Relaxed structures: P-6m2 WN(0001) on Cmce Ga(001)

7 cells of WN(0001) on 3 of Ga(001), with [5-4-10] along [010]; the film is strained by +2.7% and +0.5% in the plane and −1.0% along its normal. The learned potential PET-MAD placed the film on the substrate, for up to three pairs of terminations. DFT then relaxed up to 6 Å on each side of the interface, with the rest of the substrate held and the rest of the film rigid, and the same atoms of each slab alone.

The interface (36 Ga, 28 N and 28 W atoms), relaxed in r2SCAN+rVV10:
92
Lattice="-6.5138 3.8449 0 -0.1473 -7.6897 0 0 0 38.4" pbc="T T F"
Ga -4.531 -3.145 7.649
Ga -0.139 -3.145 7.649
Ga -2.261 0.7 7.649
Ga -0.238 -5.812 7.673
Ga -2.36 -1.967 7.673
Ga -4.482 1.877 7.673
Ga -5.689 -4.32 9.67
Ga -1.298 -4.32 9.67
Ga -3.42 -0.475 9.67
Ga -1.27 -6.962 10.206
Ga -3.392 -3.117 10.206
Ga -5.514 0.728 10.206
Ga -6.544 -1.323 11.85
Ga -2.152 -1.323 11.85
Ga -4.274 2.522 11.85
Ga -4.511 -2.522 12.568
Ga -0.119 -2.522 12.568
Ga -2.241 1.323 12.568
Ga -1.254 -4.444 14.054
Ga -3.376 -0.6 14.054
Ga -5.498 3.245 14.054
Ga -3.263 -3.201 14.807
Ga -5.388 0.624 14.792
Ga -1.02 0.556 14.769
Ga -4.285 2.475 16.287
Ga -2.187 -1.276 16.529
Ga -6.514 -1.095 16.479
Ga -2.287 -6.208 16.833
Ga -4.709 -2.716 16.904
Ga -6.498 1.455 17.189
Ga -1.705 -4.775 18.915
Ga -6.427 -3.279 18.938
Ga -3.381 -2.628 18.948
Ga -2.458 0.003 18.928
Ga -5.524 -0.337 18.978
Ga -4.609 2.237 18.971
W -3.026 -5.965 21.095
W -0.174 -5.388 21.091
W -4.866 -3.762 21.108
W -2.016 -3.226 21.093
W -3.834 -1.017 21.071
W -1.018 -0.459 21.11
W -5.71 1.186 21.177
N -1.422 -6.498 22.532
N -3.258 -4.308 22.543
N -5.096 -2.097 22.534
N -2.272 -1.57 22.528
N -4.093 0.629 22.547
N -0.444 -3.771 22.563
N -5.949 2.854 22.563
W -2.987 -5.951 23.922
W -0.158 -5.411 23.931
W -4.825 -3.744 23.929
W -2.009 -3.212 23.935
W -3.832 -1.014 23.922
W -1.009 -0.454 23.932
W -5.676 1.185 23.936
N -0.431 -3.756 25.35
N -5.952 2.833 25.348
N -1.432 -6.503 25.354
N -3.27 -4.31 25.354
N -5.107 -2.108 25.357
N -2.273 -1.558 25.351
N -4.115 0.637 25.355
W -3.011 -5.954 26.765
W -0.178 -5.404 26.765
W -4.851 -3.756 26.765
W -2.018 -3.207 26.765
W -3.858 -1.01 26.765
W -1.024 -0.461 26.765
W -5.698 1.187 26.765
N -1.444 -6.503 28.111
N -3.284 -4.306 28.111
N -0.45 -3.756 28.111
N -5.124 -2.109 28.111
N -2.29 -1.559 28.111
N -4.13 0.638 28.111
N -5.97 2.835 28.111
W -2.984 -5.95 29.661
W -0.15 -5.401 29.661
W -4.824 -3.753 29.661
W -1.99 -3.204 29.661
W -3.83 -1.006 29.661
W -0.997 -0.457 29.661
W -5.67 1.191 29.661
N -1.403 -6.499 30.767
N -3.243 -4.302 30.767
N -0.409 -3.753 30.767
N -5.083 -2.105 30.767
N -2.249 -1.555 30.767
N -4.089 0.641 30.767
N -5.929 2.839 30.767

The strained slab of P-6m2 WN(0001) alone (28 N and 28 W atoms), relaxed in r2SCAN+rVV10:
56
Lattice="-6.5138 3.8449 0 -0.1473 -7.6897 0 0 0 23.04" pbc="T T F"
W -2.983 -5.97 6.714
W -0.149 -5.42 6.714
W -4.823 -3.773 6.714
W -1.99 -3.223 6.714
W -3.83 -1.026 6.714
W -0.995 -0.477 6.714
W -5.67 1.171 6.714
N -1.386 -6.516 8.105
N -3.226 -4.319 8.105
N -0.392 -3.77 8.105
N -5.066 -2.122 8.104
N -2.232 -1.573 8.105
N -4.072 0.624 8.105
N -5.912 2.821 8.105
W -2.969 -5.96 9.484
W -0.135 -5.41 9.484
W -4.809 -3.762 9.485
W -1.975 -3.213 9.484
W -3.815 -1.016 9.484
W -0.981 -0.467 9.484
W -5.655 1.181 9.484
N -1.404 -6.507 10.926
N -3.244 -4.31 10.926
N -0.41 -3.761 10.926
N -5.084 -2.113 10.926
N -2.25 -1.564 10.926
N -4.09 0.633 10.926
N -5.93 2.83 10.926
W -2.985 -5.955 12.333
W -0.151 -5.406 12.333
W -4.825 -3.758 12.333
W -1.991 -3.209 12.333
W -3.831 -1.012 12.333
W -0.998 -0.463 12.333
W -5.671 1.185 12.333
N -1.417 -6.504 13.678
N -3.257 -4.307 13.678
N -0.424 -3.758 13.678
N -5.097 -2.11 13.678
N -2.264 -1.561 13.678
N -4.104 0.636 13.678
N -5.944 2.833 13.678
W -2.958 -5.952 15.229
W -0.124 -5.402 15.229
W -4.798 -3.755 15.229
W -1.964 -3.205 15.229
W -3.804 -1.008 15.229
W -0.97 -0.459 15.229
W -5.644 1.189 15.229
N -1.376 -6.501 16.334
N -3.216 -4.304 16.334
N -0.383 -3.754 16.334
N -5.056 -2.107 16.334
N -2.223 -1.557 16.334
N -4.063 0.64 16.334
N -5.903 2.837 16.334

The interface (36 Ga, 28 N and 28 W atoms), relaxed in r2SCAN+rVV10:
92
Lattice="-6.5138 3.8449 0 -0.1473 -7.6897 0 0 0 36" pbc="T T F"
Ga -0.238 -5.812 6.541
Ga -4.531 -3.145 6.517
Ga -0.139 -3.145 6.517
Ga -2.36 -1.967 6.541
Ga -2.261 0.7 6.517
Ga -4.482 1.877 6.541
Ga -5.689 -4.32 8.538
Ga -1.298 -4.32 8.538
Ga -3.42 -0.475 8.538
Ga -1.27 -6.962 9.074
Ga -3.392 -3.117 9.074
Ga -5.514 0.728 9.074
Ga -6.544 -1.323 10.717
Ga -2.152 -1.323 10.717
Ga -4.274 2.522 10.717
Ga -4.511 -2.522 11.436
Ga -0.119 -2.522 11.436
Ga -2.241 1.323 11.436
Ga -1.254 -4.444 12.922
Ga -3.376 -0.6 12.922
Ga -5.498 3.245 12.922
Ga -1.16 -7.079 13.698
Ga -3.256 -3.198 13.679
Ga -5.443 0.55 13.73
Ga -4.467 -5.119 15.129
Ga -0.103 -5.123 15.307
Ga -2.273 -1.183 15.34
Ga -4.512 -2.499 15.928
Ga -0.128 -2.329 15.981
Ga -2.379 -6.221 16.086
Ga -0.724 -4.119 17.761
Ga -5.871 -3.642 17.825
Ga -4.022 -0.849 17.798
Ga -3.224 -4.068 17.865
Ga -4.787 1.547 17.853
Ga -1.625 -0.236 18.193
N -0.377 -4.426 19.735
N -3.199 -3.887 19.826
N -5.957 -3.347 19.833
N -1.276 -1.635 19.796
N -4.067 -1.138 19.794
N -2.126 1.014 19.809
N -4.953 1.612 19.829
W -1.935 -5.003 20.989
W -2.824 -2.235 21.01
W -5.642 -1.689 20.991
W -3.712 0.495 21.029
W -6.546 1.061 20.985
W -4.749 -4.448 21.054
W -0.892 -0.045 21.067
N -0.368 -4.435 22.397
N -3.163 -3.897 22.444
N -1.249 -1.694 22.447
N -4.066 -1.148 22.43
N -4.966 1.588 22.444
N -5.973 -3.331 22.462
N -2.137 1.054 22.455
W -1.928 -4.985 23.847
W -5.641 -1.684 23.848
W -6.533 1.042 23.849
W -4.747 -4.444 23.864
W -2.825 -2.246 23.852
W -0.902 -0.043 23.871
W -3.721 0.499 23.858
N -0.362 -4.434 25.249
N -3.174 -3.885 25.249
N -5.987 -3.336 25.249
N -1.25 -1.688 25.249
N -4.063 -1.139 25.249
N -2.139 1.058 25.249
N -4.951 1.608 25.249
W -1.931 -4.981 26.697
W -4.744 -4.432 26.697
W -2.82 -2.235 26.697
W -5.633 -1.686 26.697
W -0.896 -0.038 26.697
W -3.708 0.511 26.697
W -6.521 1.061 26.697
N -0.359 -4.426 28.047
N -3.171 -3.877 28.047
N -5.984 -3.327 28.047
N -1.247 -1.68 28.047
N -4.06 -1.13 28.047
N -2.136 1.067 28.047
N -4.948 1.616 28.047
W -1.929 -4.987 29.468
W -4.741 -4.437 29.468
W -2.817 -2.24 29.468
W -5.63 -1.691 29.468
W -0.893 -0.043 29.468
W -3.706 0.506 29.468
W -6.518 1.055 29.468

The strained slab of P-6m2 WN(0001) alone (28 N and 28 W atoms), relaxed in r2SCAN+rVV10:
56
Lattice="-6.5138 3.8449 0 -0.1473 -7.6897 0 0 0 23.04" pbc="T T F"
N -0.393 -4.373 6.72
N -3.206 -3.823 6.72
N -6.019 -3.274 6.72
N -1.282 -1.626 6.72
N -4.094 -1.077 6.72
N -2.17 1.12 6.72
N -4.982 1.669 6.72
W -1.95 -4.958 7.814
W -4.763 -4.409 7.815
W -2.838 -2.212 7.815
W -5.651 -1.662 7.814
W -0.914 -0.015 7.815
W -3.727 0.535 7.814
W -6.539 1.084 7.816
N -0.361 -4.425 9.349
N -3.174 -3.876 9.349
N -5.987 -3.326 9.35
N -1.25 -1.679 9.35
N -4.062 -1.129 9.35
N -2.138 1.068 9.349
N -4.951 1.617 9.349
W -1.941 -4.975 10.709
W -4.754 -4.426 10.709
W -2.83 -2.229 10.709
W -5.642 -1.679 10.709
W -0.905 -0.031 10.709
W -3.718 0.518 10.709
W -6.531 1.067 10.709
N -0.372 -4.408 12.111
N -3.184 -3.859 12.111
N -5.997 -3.31 12.111
N -1.26 -1.662 12.111
N -4.073 -1.112 12.111
N -2.149 1.085 12.111
N -4.961 1.634 12.111
W -1.941 -4.955 13.56
W -4.754 -4.406 13.56
W -2.83 -2.209 13.56
W -5.643 -1.66 13.56
W -0.906 -0.012 13.56
W -3.718 0.537 13.56
W -6.531 1.087 13.56
N -0.369 -4.4 14.909
N -3.181 -3.851 14.909
N -5.994 -3.301 14.909
N -1.257 -1.654 14.909
N -4.07 -1.104 14.909
N -2.146 1.093 14.909
N -4.958 1.642 14.909
W -1.939 -4.96 16.331
W -4.751 -4.411 16.331
W -2.827 -2.214 16.331
W -5.64 -1.665 16.331
W -0.903 -0.017 16.331
W -3.716 0.532 16.331
W -6.528 1.081 16.331
